Relaxed point defects in KYCdS2Se (R3m)

Each is one defect in a periodic cell, named by the atoms that it adds and removes. Nearby atoms may have rearranged, and its site needn't be the most stable one. Unless it was free, the lattice is the bulk crystal's, which may come from another functional.

P in place of one S atom (Cd8K8PS15Se8Y8, atomic moments summing to 0.5 μB), loosely relaxed in r2SCAN+rVV10:
48
Lattice="10.294 -3.5659 0 2.0588 10.6978 0 4.1176 4.7546 10.84" pbc="T T T"
S 10.303 -1.16 2.079
S 4.117 2.38 2.094
S 8.243 2.392 2.105
S 2.078 5.915 2.092
S 6.187 5.942 2.106
S 10.321 5.962 2.138
S 4.143 9.5 2.073
S 8.204 9.547 2.085
Y 12.411 4.718 3.523
Y 10.27 8.4 3.517
Y 4.122 11.885 3.5
Y 6.177 1.209 3.563
Y 10.296 1.202 3.564
Y 4.128 4.754 3.57
Y 8.243 4.764 3.57
Y 6.182 8.323 3.563
S 12.347 -0.026 4.939
S 10.331 3.599 4.943
S 8.265 7.155 4.94
S 6.159 10.714 4.937
S 8.232 0.045 4.95
S 6.183 3.576 4.956
S 4.147 7.119 4.957
P 12.291 7.13 5.022
Cd 12.343 -0.022 7.459
Cd 6.174 3.55 7.469
Cd 10.3 3.559 7.459
Cd 4.114 7.145 7.472
Cd 8.236 7.124 7.455
Cd 12.312 7.103 7.482
Cd 6.151 10.683 7.456
Cd 10.312 10.676 7.464
Se 8.24 2.364 8.583
Se 12.352 2.362 8.583
Se 6.173 5.936 8.579
Se 10.266 5.923 8.629
Se 14.403 5.939 8.626
Se 8.229 9.505 8.569
Se 12.354 9.498 8.625
Se 6.171 13.061 8.589
K 8.217 4.75 10.803
K 4.119 4.755 10.806
K 12.35 4.76 10.813
K 6.192 8.314 10.794
K 10.295 8.326 10.815
K 14.423 8.327 10.828
K 8.247 11.872 10.801
K 12.36 11.896 10.823
